Relaxed structures from a DFT study of interstitial H near the interface of amorphous Al2O3 on β-Ga2O3(-201)

They can include metastable forms and reference structures, such as a clean host or a free molecule. Learned potentials proposed many of the starting structures, and made any amorphous part.

A periodic cell (Al48Ga60HO162, charge -1), relaxed in HSE06:
271
Lattice="10.5862 0 0 0.3246 10.5813 0 0 0 25.3893" pbc="T T T"
Al 0.459 9.936 0.01
Ga 5.957 8.704 0.115
Ga 1.646 4.299 0.35
Ga 3.872 6.491 0.251
Ga 7.826 0.157 0.409
Ga 9.883 2.258 0.366
O 3.275 4.816 1.004
O 5.513 7.053 0.973
O 7.618 9.092 1.037
O 0.994 2.702 1.065
O 0.341 5.52 1.12
O 4.778 9.983 1.104
O 9.603 0.465 1.167
O 6.217 4.021 1.162
O 8.382 6.149 1.194
O 2.692 7.613 1.241
O 6.653 1.44 1.267
O 3.887 1.911 1.25
O 10.514 8.489 1.304
O 1.861 10.412 1.299
O 8.844 3.385 1.452
Ga 4.321 3.74 2.135
Ga 6.505 5.9 2.08
Ga 3.24 9.234 2.106
Ga 2.083 1.611 2.21
Ga 1.088 7.162 2.196
Ga 8.703 8.031 2.187
Ga 5.069 0.791 2.415
Ga 7.278 2.909 2.466
Ga 9.421 4.955 2.478
Ga 10.87 10.095 2.606
O 4.964 5.299 3.164
O 7.178 7.374 3.235
O 3.322 0.373 3.29
O 5.517 2.525 3.342
O 2.78 3.15 3.252
O 9.915 6.726 3.269
O 7.684 4.647 3.367
O 4.292 8.197 3.443
O 1.513 8.815 3.387
O 9.282 9.46 3.449
O 0.629 1.073 3.465
O 2.08 6.032 3.461
O 6.463 10.264 3.521
O 8.325 1.775 3.611
O 10.534 3.931 3.601
Ga 3.798 6.496 3.95
Ga 5.998 8.542 4.013
Ga 7.809 0.104 4.145
Ga 10.018 2.259 4.137
Ga 1.676 4.349 4.071
Ga 3.204 0.521 5.134
Ga 9.771 6.884 5.123
Ga 5.392 2.646 5.194
Ga 7.577 4.771 5.21
Ga 1.404 8.946 5.224
O 4.9 0.962 5.723
O 9.277 5.215 5.741
O 7.085 3.088 5.76
O 0.86 7.286 5.755
O 3.075 9.44 5.759
O 1.514 4.484 5.947
O 3.686 6.604 5.874
O 5.878 8.709 5.908
O 7.704 0.253 5.994
O 2.084 1.701 5.987
O 9.889 2.381 5.996
O 4.249 3.832 5.972
O 6.433 5.953 5.977
O 8.635 8.048 5.975
O 10.821 10.152 5.992
Ga 4.112 8.352 6.937
Ga 0.521 1.128 6.981
Ga 8.123 2.025 7.005
Ga 2.694 3.248 6.977
Ga 10.308 4.143 6.982
Ga 4.867 5.384 6.951
Ga 1.917 6.233 6.954
Ga 7.07 7.491 6.962
Ga 9.253 9.586 6.983
Ga 6.267 10.48 6.967
O 9.328 0.777 8.006
O 6.558 1.447 7.999
O 0.929 2.902 8
O 8.745 3.573 8.009
O 3.119 5.028 7.998
O 0.363 5.662 8.007
O 5.289 7.129 7.985
O 2.541 7.781 7.96
O 7.47 9.234 7.996
O 4.727 9.894 7.98
O 1.551 0.067 8.235
O 3.734 2.193 8.226
O 5.905 4.322 8.231
O 8.096 6.427 8.234
O 10.282 8.528 8.236
Ga 3.252 0.505 8.76
Ga 5.419 2.645 8.789
Ga 7.593 4.76 8.802
Ga 9.793 6.85 8.79
Ga 1.397 8.96 8.771
Ga 5.186 7.251 9.847
Ga 9.21 0.907 9.859
Ga 0.803 3.041 9.854
Ga 2.995 5.15 9.861
Ga 7.362 9.361 9.854
O 0.317 1.358 10.411
O 2.501 3.47 10.41
O 4.684 5.587 10.44
O 6.873 7.686 10.428
O 9.049 9.809 10.419
O 3.137 0.631 10.627
O 8.055 2.104 10.643
O 10.233 4.231 10.643
O 4.024 8.432 10.633
O 1.273 9.084 10.636
O 6.203 10.565 10.623
O 5.311 2.765 10.658
O 7.489 4.887 10.674
O 1.846 6.332 10.681
O 9.686 6.987 10.662
Ga 1.365 0.277 11.626
Ga 6.494 1.524 11.65
Ga 4.655 9.981 11.629
Ga 3.545 2.408 11.662
Ga 8.678 3.653 11.659
Ga 5.712 4.527 11.71
Ga 0.27 5.763 11.688
Ga 7.903 6.631 11.709
Ga 2.469 7.871 11.668
Ga 10.097 8.734 11.665
O 1.992 1.812 12.63
O 10.712 10.29 12.62
O 4.74 1.172 12.717
O 6.94 3.299 12.741
O 4.135 3.96 12.659
O 6.333 6.07 12.698
O 8.534 8.179 12.659
O 2.883 9.61 12.671
O 7.529 0.446 12.844
O 9.722 2.579 12.838
O 9.13 5.421 12.773
O 0.692 7.54 12.792
O 5.693 8.912 12.841
O 1.306 4.678 12.86
O 3.474 6.846 12.96
Ga 9.227 0.9 13.351
Ga 0.83 2.999 13.392
Ga 7.376 9.352 13.421
Ga 2.975 5.149 13.457
Ga 5.174 7.27 13.468
Al 2.796 9.731 14.44
Al 4.674 1.206 14.523
Al 6.899 3.38 14.542
Al 9.149 5.5 14.596
Al 0.565 7.646 14.607
O 4.452 10.149 14.935
O 6.302 1.759 14.994
O 1.301 0.247 15.14
O 8.559 3.88 15.066
O 0.197 5.977 15.115
O 9.093 0.976 15.185
O 0.745 2.908 15.217
O 5.68 4.531 15.214
O 2.164 8.24 15.165
O 2.888 5.041 15.263
O 8.024 6.678 15.318
O 5.354 7.371 15.312
O 7.273 9.489 15.26
O 3.533 2.306 15.361
O 9.989 8.757 15.407
Al 6.45 6.071 15.929
Al 1.859 1.709 16.012
Al 7.31 0.681 16.119
Al 4.069 3.896 16.106
Al 9.651 2.738 16.212
Al 5.571 9.052 16.168
Al 10.505 10.359 16.176
Al 8.462 8.296 16.44
Al 1.373 5.16 16.452
O 5.635 0.127 17.043
O 7.976 2.277 17.035
Al 2.335 8.316 16.974
O 0.114 1.377 17.119
O 10.499 4.173 17.186
O 3.949 9.044 17.249
O 8.72 10.212 17.239
O 1.5 6.788 17.345
O 6.751 8.082 17.345
O 2.67 4.184 17.427
O 6.941 5.252 17.4
O 1.042 9.47 17.447
O 2.605 1.028 17.543
O 5.104 3.52 17.662
O 9.308 7.191 17.711
Al 4.091 0.13 17.912
Al 6.984 3.398 18.088
Al 1.076 0.433 18.292
Al 8.217 5.938 18.379
Al 3.822 4.109 18.729
Al 0.326 7.411 18.708
Al 7.796 0.512 18.831
Al 10.227 4.098 18.921
O 8.474 4.241 18.969
O 6.628 1.889 19.136
Al 6.618 8.253 19.127
O 10.681 5.744 19.564
O 2.091 7.89 19.622
O 4.373 0.419 19.653
O 4.165 5.559 19.66
O 7.477 6.792 19.73
O 4.906 8.313 19.709
O 7.547 9.615 19.703
O 0.477 2.864 19.849
O 9.141 0.684 19.896
O 10.295 8.587 19.918
O 1.159 0.16 19.955
O 3.485 2.914 19.976
Al 3.588 7.162 20.142
Al 5.221 2.052 20.259
Al 1.95 3.072 20.83
Al 4.424 9.695 20.798
Al 10.533 1.271 20.909
O 5.845 3.701 20.92
Al 1.222 9.09 20.859
Al 9.056 9.598 20.878
Al 5.013 5.263 21.324
Al 0.312 5.817 21.321
Al 7.955 6.495 21.419
O 1.65 4.66 21.646
O 9.219 5.24 21.847
O 4.037 6.822 21.829
O 2.92 9.421 21.761
O 1.554 1.817 21.945
O 8.623 8.034 21.924
O 10.596 10.238 21.92
O 5.407 1.448 21.951
O 0.874 7.343 21.991
O 5.588 9.283 22.038
O 6.365 6.23 22.071
O 9.489 2.215 22.241
O 8.147 10.545 22.322
O 4.198 4.261 22.597
Al 6.158 0.041 22.738
Al 5.588 3.102 22.732
Al 8.872 3.734 22.912
Al 5.427 7.625 22.875
Al 9.261 0.654 23.218
Al 2.641 4.782 23.169
O 7.164 3.686 23.469
Al 3.082 9.434 23.564
Al 1.735 1.727 23.671
Al 0.897 7.354 23.734
Al 8.585 8.316 23.673
O 6.899 7.949 24.001
O 3.041 0.551 24.101
O 2.104 3.381 24.135
O 1.805 5.937 24.22
O 9.783 7.069 24.25
O 4.335 8.363 24.183
O 1.503 8.93 24.247
H 4.353 5.887 24.267
O 0.236 1.025 24.351
O 5.25 2.424 24.396
O 9.706 4.162 24.43
O 9.4 9.742 24.399
O 6.229 10.529 24.499
O 8.265 1.696 24.693
Al 4.484 0.974 25.141
Al 6.794 2.885 25.136
Al 9.557 5.681 25.306

A periodic cell (Al96Ga120HO324, charge +1), relaxed in HSE06:
541
Lattice="10.9108 10.5813 0 -10.2616 10.5813 0 0 0 25.3893" pbc="T T T"
Al 0.457 9.912 0.024
Al 0.789 20.53 0.024
Ga -4.626 8.641 0.126
Ga 5.971 8.701 0.113
Ga 3.673 6.674 0.206
Ga 3.976 17.223 0.225
Ga -0.712 2.273 0.342
Ga -0.38 12.772 0.344
Ga 1.694 4.249 0.426
Ga -2.456 10.715 0.4
Ga 8.163 10.74 0.423
Ga 1.982 14.806 0.44
O 3.413 4.828 0.78
O -5.155 6.917 0.766
O 5.441 6.956 0.767
O 3.668 15.428 0.826
O -2.999 9.072 1.019
O 7.608 9.089 1.025
O 0.994 2.68 1.06
O 0.412 5.521 1.062
O -5.818 9.949 1.084
O 4.758 9.957 1.105
O 1.267 13.251 1.095
O 0.695 16.09 1.076
O -2.19 6.135 1.165
O -0.686 11.028 1.169
O 9.925 11.061 1.172
O -6.383 12.48 1.237
O 4.193 12.491 1.239
O -1.643 13.922 1.203
O -4.112 14.627 1.194
O 6.521 14.599 1.165
O -1.878 16.696 1.152
O 2.611 7.685 1.295
O -0.103 8.485 1.312
O -8.733 10.433 1.317
O 1.836 10.422 1.319
O -3.617 12.027 1.266
O 6.972 12.019 1.263
O 2.927 18.275 1.291
O 0.221 19.084 1.32
O -1.777 3.393 1.415
Ga -4.15 5.873 2.026
Ga -3.839 16.487 2.012
Ga 4.643 14.338 2.086
Ga -1.906 8.018 2.177
Ga -7.39 9.274 2.18
Ga 3.211 9.277 2.164
Ga -8.201 12.189 2.226
Ga 2.387 12.177 2.235
Ga -5.941 14.38 2.158
Ga -1.579 18.637 2.194
Ga 1.033 7.186 2.251
Ga 1.353 17.785 2.255
Ga -5.202 11.387 2.445
Ga 5.384 11.375 2.418
Ga -1.223 4.949 2.488
Ga -3.03 13.475 2.529
Ga 7.584 13.482 2.481
Ga -0.91 15.575 2.461
Ga 0.25 10.099 2.626
Ga 0.574 20.704 2.628
O 4.925 5.342 3.148
O -3.487 7.365 3.131
O 7.109 7.365 3.136
O 3.052 13.796 3.147
O 5.236 15.893 3.115
O 2.747 3.223 3.156
O -0.699 6.713 3.264
O -6.948 10.97 3.297
O 3.63 10.969 3.299
O 5.815 13.106 3.335
O -0.385 17.315 3.262
O -2.935 4.641 3.363
O 2.074 6.026 3.425
O -6.304 8.182 3.409
O 4.285 8.194 3.419
O 1.477 8.828 3.413
O -1.344 9.448 3.436
O 9.247 9.47 3.449
O -4.78 13.114 3.36
O -2.582 15.196 3.353
O 2.377 16.614 3.424
O 1.804 19.427 3.412
O 0.618 1.092 3.475
O -4.135 10.253 3.503
O 6.452 10.255 3.506
O 0.931 11.657 3.475
O 0.219 14.494 3.494
O -0.07 3.928 3.565
O -1.933 12.341 3.577
O 8.644 12.352 3.599
Ga 3.765 6.52 3.983
Ga -4.608 8.533 4.017
Ga 5.983 8.539 4.02
Ga 1.942 14.942 4.048
Ga 4.09 17.075 3.959
Ga 1.643 4.365 4.082
Ga -0.587 2.27 4.157
Ga -2.471 10.678 4.156
Ga 8.106 10.695 4.166
Ga -0.26 12.842 4.156
Ga -0.831 6.878 5.141
Ga -0.508 17.468 5.143
Ga -3.028 4.764 5.218
Ga -7.071 11.101 5.165
Ga 3.519 11.095 5.162
Ga -4.885 13.224 5.235
Ga 5.7 13.224 5.199
Ga -2.696 15.347 5.215
Ga 1.379 8.951 5.258
Ga 1.704 19.539 5.259
O -1.321 5.2 5.721
O 0.854 7.271 5.736
O -7.515 9.426 5.739
O 3.068 9.424 5.745
O -5.365 11.529 5.71
O 5.221 11.533 5.71
O -3.177 13.655 5.733
O 7.398 13.657 5.746
O -0.986 15.78 5.703
O 1.178 17.858 5.729
O 1.496 4.485 5.941
O 3.667 6.606 5.877
O -4.721 8.703 5.895
O 5.866 8.701 5.899
O 4.55 14.417 5.947
O 1.806 15.058 5.913
O 3.989 17.181 5.86
O -0.713 2.389 6.002
O -4.176 5.957 5.954
O -1.976 8.051 5.954
O 0.207 10.163 5.989
O -2.573 10.838 5.992
O 8.011 10.839 6.002
O -8.197 12.295 5.974
O 2.387 12.287 5.969
O -0.388 12.971 5.993
O -6.038 14.422 5.959
O -3.846 16.535 5.955
O -1.652 18.637 5.956
O 0.533 20.748 5.992
Ga -6.489 8.351 6.946
Ga 5.174 15.961 6.947
Ga 0.502 1.137 6.996
Ga 2.675 3.254 6.99
Ga -0.302 4.143 6.997
Ga 4.853 5.385 6.958
Ga 1.895 6.234 6.972
Ga -3.534 7.487 6.963
Ga 7.053 7.49 6.967
Ga 4.097 8.353 6.952
Ga -1.354 9.587 6.992
Ga 9.231 9.591 6.997
Ga -4.33 10.479 6.98
Ga 6.254 10.484 6.982
Ga 0.829 11.714 6.992
Ga -2.154 12.608 7.02
Ga 8.427 12.61 7.023
Ga 3.001 13.831 6.969
Ga 0.028 14.725 6.989
Ga 2.223 16.815 6.954
O 2.843 18.368 7.942
O 0.916 2.905 8.001
O -1.865 3.579 8.006
O 3.102 5.027 7.996
O 0.339 5.666 7.999
O -5.313 7.127 7.976
O 5.277 7.126 7.981
O 2.52 7.787 7.953
O -3.129 9.233 7.992
O 7.457 9.232 7.995
O -5.877 9.896 7.968
O 4.709 9.897 7.971
O -0.948 11.364 8.005
O 9.638 11.363 8.01
O -3.725 12.036 7.988
O 6.862 12.032 7.999
O 1.24 13.486 7.992
O -1.538 14.163 7.996
O 3.421 15.606 7.981
O 0.667 16.249 7.986
O -2.501 6.423 8.216
O -0.314 8.521 8.22
O -8.715 10.643 8.217
O 1.868 10.643 8.218
O -6.535 12.768 8.21
O 4.046 12.77 8.205
O -4.364 14.897 8.212
O 6.216 14.9 8.211
O -2.172 17.002 8.213
O 0.013 19.102 8.219
Ga -3.015 4.764 8.81
Ga -0.812 6.851 8.8
Ga 1.38 8.963 8.781
Ga -7.022 11.087 8.769
Ga 3.562 11.09 8.766
Ga -4.859 13.228 8.8
Ga 5.723 13.23 8.794
Ga -2.685 15.345 8.81
Ga -0.483 17.431 8.797
Ga 1.707 19.543 8.778
Ga -5.409 7.249 9.848
Ga 0.796 3.04 9.865
Ga 2.987 5.148 9.87
Ga 5.179 7.248 9.853
Ga -3.232 9.359 9.861
Ga 7.355 9.358 9.863
Ga -1.059 11.487 9.868
Ga 9.527 11.487 9.871
Ga 1.121 13.621 9.857
Ga 3.31 15.729 9.858
O 0.315 1.351 10.404
O 2.499 3.463 10.402
O 4.682 5.58 10.43
O -3.718 7.68 10.417
O 6.871 7.678 10.419
O -1.54 9.803 10.409
O 9.047 9.802 10.412
O 0.639 11.934 10.4
O 2.823 14.046 10.396
O 5.003 16.162 10.424
O -0.363 4.233 10.639
O -6.573 8.433 10.623
O 4.014 8.432 10.626
O 1.263 9.085 10.636
O -4.392 10.567 10.616
O 6.195 10.565 10.618
O -7.132 11.213 10.627
O 3.454 11.213 10.624
O -2.217 12.688 10.636
O 8.37 12.687 10.64
O -0.038 14.814 10.632
O 1.589 19.666 10.635
O -3.108 4.889 10.674
O 1.835 6.333 10.674
O -0.912 6.986 10.663
O -4.96 13.348 10.658
O 5.625 13.348 10.655
O -2.782 15.469 10.673
O 2.16 16.915 10.667
O -0.585 17.566 10.661
Ga -5.939 9.98 11.627
Ga 4.647 9.981 11.627
Ga -8.903 10.858 11.632
Ga 1.682 10.859 11.63
Ga -3.775 12.106 11.65
Ga 6.81 12.106 11.648
Ga -1.916 3.654 11.661
Ga 0.262 5.762 11.69
Ga -2.693 6.63 11.716
Ga 2.461 7.87 11.668
Ga -0.498 8.734 11.67
Ga -6.724 12.99 11.669
Ga 3.862 12.991 11.664
Ga -1.589 14.235 11.658
Ga -4.558 15.109 11.716
Ga 6.026 15.11 11.712
Ga 0.589 16.342 11.685
Ga -2.366 17.21 11.716
Ga 2.786 18.45 11.665
Ga -0.171 19.315 11.67
O 0.118 10.293 12.619
O -8.276 12.393 12.632
O 2.309 12.394 12.627
O 0.444 20.872 12.621
O -4.265 6.072 12.697
O -2.063 8.181 12.657
O -7.706 9.611 12.669
O 2.879 9.61 12.668
O -5.526 11.755 12.718
O 5.06 11.755 12.715
O -3.328 13.88 12.739
O 7.257 13.881 12.738
O -6.135 14.543 12.66
O 4.451 14.543 12.655
O -3.938 16.652 12.699
O -1.736 18.76 12.657
O -0.87 2.581 12.837
O -1.464 5.418 12.775
O 0.685 7.539 12.787
O -4.902 8.913 12.837
O 5.685 8.912 12.837
O -2.739 11.029 12.842
O 7.848 11.029 12.841
O -0.546 13.162 12.835
O -1.138 15.997 12.774
O 1.012 18.119 12.786
O 1.301 4.678 12.859
O 1.625 15.259 12.854
O 3.467 6.844 12.956
O 3.791 17.426 12.953
Ga 0.824 3 13.394
Ga -3.22 9.355 13.417
Ga 7.368 9.354 13.415
Ga -1.042 11.485 13.351
Ga 9.545 11.484 13.351
Ga 1.148 13.582 13.39
Ga 2.968 5.15 13.461
Ga -5.423 7.274 13.468
Ga 5.164 7.273 13.467
Ga 3.292 15.731 13.457
Al -7.785 9.733 14.438
Al 2.799 9.732 14.437
Al -5.586 11.791 14.523
Al 5 11.791 14.52
Al -3.369 13.96 14.537
Al 7.217 13.962 14.536
Al -1.438 5.493 14.599
Al 0.566 7.644 14.602
Al -1.112 16.072 14.599
Al 0.892 18.226 14.601
O -6.129 10.153 14.945
O 4.455 10.153 14.941
O -3.959 12.34 15.004
O 6.628 12.341 15
O -2.035 3.873 15.078
O 0.197 5.976 15.118
O 1.626 10.822 15.144
O -1.712 14.453 15.081
O 0.522 16.558 15.117
O 0.744 2.902 15.22
O 2.168 8.238 15.158
O -8.956 10.822 15.151
O -1.172 11.563 15.188
O 9.417 11.563 15.187
O 1.066 13.484 15.215
O -4.588 15.107 15.215
O 5.999 15.11 15.212
O 2.494 18.82 15.159
O 2.883 5.037 15.269
O -2.562 6.676 15.319
O -5.237 7.375 15.312
O 5.351 7.373 15.311
O -3.317 9.494 15.258
O 7.273 9.491 15.256
O 3.208 15.62 15.263
O -2.237 17.254 15.318
O -0.595 8.756 15.401
O -6.727 12.886 15.369
O 3.858 12.889 15.361
O -0.268 19.338 15.401
Al -4.142 6.07 15.917
Al -3.817 16.65 15.916
Al -8.399 12.289 16.012
Al 2.187 12.289 16.003
Al -2.944 11.253 16.113
Al 7.64 11.254 16.112
Al -6.193 14.476 16.108
Al 4.392 14.479 16.105
Al -0.934 2.728 16.21
Al -5.014 9.057 16.169
Al 5.572 9.055 16.164
Al -0.081 10.355 16.173
Al 10.505 10.356 16.174
Al -0.608 13.309 16.211
Al 1.373 5.162 16.45
Al -2.12 8.296 16.427
Al 8.465 8.298 16.424
Al 1.699 15.746 16.448
Al 2.344 8.317 16.96
Al 2.67 18.901 16.962
O 0.117 1.371 17.124
O -4.609 10.709 17.072
O 5.975 10.707 17.06
O 0.439 11.953 17.121
O -2.281 12.829 17.078
O 8.306 12.834 17.069
O -0.086 4.17 17.183
O -1.858 10.203 17.234
O 8.727 10.207 17.235
O 0.238 14.753 17.181
O 1.512 6.79 17.347
O -3.828 8.081 17.338
O 6.758 8.083 17.338
O 3.955 9.048 17.257
O -6.631 9.054 17.263
O 1.836 17.375 17.345
O 2.671 4.191 17.443
O -3.653 5.25 17.392
O 2.995 14.777 17.436
O -3.331 15.833 17.393
O 1.044 9.458 17.452
O 2.935 11.613 17.542
O 1.366 20.038 17.456
O -7.65 11.615 17.556
O -1.272 7.194 17.708
O -5.157 14.1 17.677
O 5.427 14.103 17.671
O -0.949 17.778 17.706
Al -6.159 10.725 17.924
Al 4.423 10.722 17.91
Al -3.277 13.99 18.085
Al 7.305 13.988 18.08
Al -9.18 11.005 18.284
Al 1.41 11.008 18.278
Al -2.378 5.949 18.357
Al -2.055 16.534 18.356
Al 3.829 4.126 18.732
Al 0.332 7.419 18.686
Al 4.149 14.706 18.73
Al 0.655 18.008 18.681
Al -2.463 11.128 18.808
Al 8.119 11.129 18.811
Al -0.364 4.107 18.911
Al -0.037 14.694 18.909
O -2.114 4.261 18.972
O -1.789 14.847 18.971
Al -3.949 8.275 19.107
Al 6.633 8.28 19.107
O -3.629 12.509 19.186
O 6.953 12.506 19.17
O 0.123 5.744 19.557
O 2.111 7.91 19.627
O 0.451 16.333 19.552
O 2.44 18.497 19.628
O 4.186 5.571 19.674
O -3.107 6.804 19.72
O -5.654 8.35 19.712
O 4.931 8.346 19.717
O -3.034 9.637 19.7
O 7.55 9.64 19.703
O -5.883 11.04 19.688
O 4.695 11.03 19.662
O 4.504 16.148 19.677
O -2.784 17.391 19.719
O 0.466 2.879 19.863
O -0.274 8.584 19.92
O 1.492 10.762 19.949
O -1.119 11.267 19.89
O 9.462 11.271 19.895
O 0.785 13.464 19.862
O 0.046 19.168 19.919
O -9.098 10.762 19.955
O -6.749 13.539 20.027
O 3.814 13.529 20.005
Al 3.613 7.187 20.118
Al 3.941 17.763 20.113
Al -5.033 12.658 20.295
Al 5.543 12.654 20.28
Al 1.943 3.062 20.815
Al 1.238 9.114 20.832
Al -6.183 9.71 20.788
Al 4.416 9.722 20.791
Al 2.262 13.653 20.817
Al 1.557 19.689 20.839
Al -0.064 1.276 20.9
Al -1.521 9.603 20.851
Al 9.061 9.611 20.856
Al 0.266 11.858 20.893
O -4.414 14.335 20.977
O 6.134 14.307 20.987
Al 5.04 5.326 21.336
Al 0.328 5.809 21.302
Al 0.657 16.406 21.297
Al -2.598 6.487 21.389
Al 5.353 15.888 21.352
Al -2.268 17.086 21.386
O 1.684 4.654 21.666
O 1.986 15.239 21.677
O -1.345 5.228 21.84
O -6.486 6.882 21.8
O 4.095 6.862 21.806
O -7.676 9.433 21.766
O 2.917 9.426 21.761
O -1.02 15.823 21.826
O -1.935 8.02 21.914
O 0.022 10.24 21.913
O -1.611 18.618 21.915
O 0.338 20.824 21.917
O 1.576 1.826 21.957
O 0.909 7.301 22.005
O -4.811 12.119 22.035
O 5.731 12.061 21.977
O 1.895 12.41 21.952
O 1.234 17.902 22.001
O 6.419 6.248 22.084
O -4.175 6.251 22.085
O 5.537 9.328 22.088
O -5.057 9.352 22.088
O -1.092 2.208 22.244
O -0.765 12.787 22.239
O -2.432 10.526 22.311
O 8.145 10.533 22.338
Al -4.083 10.657 22.74
Al -4.563 13.782 22.727
O 4.338 4.424 22.806
Al -5.103 7.664 22.813
Al 5.49 7.657 22.825
Al 6.483 10.655 22.751
Al 5.929 13.722 22.767
O 4.609 15.001 22.779
Al -1.699 3.731 22.905
Al -1.331 14.326 22.889
Al 2.669 4.77 23.152
Al -0.993 11.211 23.204
Al 9.592 11.226 23.212
Al 2.964 15.333 23.178
O -3.395 3.7 23.503
Al -7.48 9.411 23.548
Al 3.103 9.407 23.549
O -3.029 14.267 23.551
Al 1.74 1.721 23.676
Al 0.975 7.359 23.731
Al -1.954 8.291 23.655
Al 2.06 12.294 23.671
Al 1.304 17.961 23.728
Al -1.636 18.903 23.656
O -3.675 8.014 23.977
O 6.92 7.982 23.986
O 2.115 3.403 24.144
O -7.195 11.115 24.105
O 3.374 11.108 24.099
O 2.201 6.123 24.216
O -0.725 7.03 24.237
O -6.306 8.178 24.189
O 4.265 8.157 24.183
O 2.374 13.981 24.159
O 2.518 16.718 24.217
O -0.397 17.648 24.237
O 1.531 8.936 24.263
O 1.858 19.538 24.264
O 0.245 1.032 24.359
O -0.827 4.138 24.416
O -1.162 9.708 24.395
O 9.423 9.738 24.408
O 0.567 11.595 24.36
O 5.59 13 24.411
O -0.482 14.764 24.382
O 6.186 10.502 24.504
O -4.371 10.598 24.49
O -5.036 13.129 24.518
O -1.993 12.197 24.642
O 8.585 12.258 24.686
H -5.592 13.825 24.901
Al 4.807 11.555 25.145
Al -5.796 11.449 25.217
Al 7.137 13.458 25.153
Al -0.997 5.653 25.303
Al -3.206 13.525 25.287
Al -0.675 16.259 25.277
